Relaxed structures from a DFT study of gaseous SiFI; name: fluoroiodosilylene

They can include metastable forms and fragments. An ion may have rearranged or come apart. Learned potentials proposed many of the starting structures.

The neutral form of SiFI (1 F, 1 I and 1 Si atoms, singlet), relaxed in ωB97X-D3(BJ):
3
pbc="F F F"
Si 0.132 0.772 0.431
F -1.313 0.099 0.632
I 1.181 -0.871 -1.063

The cation of SiFI (1 F, 1 I and 1 Si atoms, charge +1, doublet), relaxed in ωB97X-D3(BJ):
3
pbc="F F F"
Si 0.116 0.602 0.297
F -1.332 0.319 0.785
I 1.215 -0.92 -1.082

The anion of SiFI (1 F, 1 I and 1 Si atoms, charge -1, doublet), relaxed in ωB97X-D3(BJ):
3
pbc="F F F"
Si 0.072 0.819 0.539
F -1.391 0.01 0.575
I 1.318 -0.829 -1.114
